Relaxed structures from a DFT study of a free-standing (110) film of 2 cation layers cut from non-polar orthorhombic (Pbcn) Hf0.5Zr0.5O2; indexed on a 5.0 × 5.7 × 5.2 Å cell, Hf and Zr in alternate planes, bare

They can include metastable forms, forms that only their symmetry keeps from distorting, and reference structures, such as a clean host or a free molecule. Many lattices were held, and may come from another functional. Learned potentials proposed many of the starting structures, and made any amorphous part.

A film (4 Hf, 16 O and 4 Zr atoms), relaxed in r2SCAN+rVV10:
24
Lattice="5.2071 0 0 -0.0573 7.5441 0 0 0 20.3" pbc="T T F"
O 1.958 4.847 6.984
O 4.777 0.275 7.392
O 4.407 3.65 7.61
Zr 3.48 5.888 7.738
Hf 3.574 1.784 7.934
O 2.302 7.497 7.969
Zr 0.998 4.115 8.549
O 1.703 2.229 8.622
O 5.132 5.9 9.081
Hf 0.787 0.285 9.221
O 2.686 5.173 9.482
O 4.445 1.629 9.647
O 0.363 3.932 10.653
O 2.12 0.388 10.818
Hf 4.02 5.275 11.079
O 4.824 7.205 11.219
O 3.104 3.332 11.678
Zr 3.808 1.445 11.752
O 2.449 5.608 12.331
Hf 1.233 3.777 12.366
Zr 1.269 7.215 12.561
O 0.399 1.912 12.69
O 0.03 5.287 12.908
O 2.847 0.714 13.316
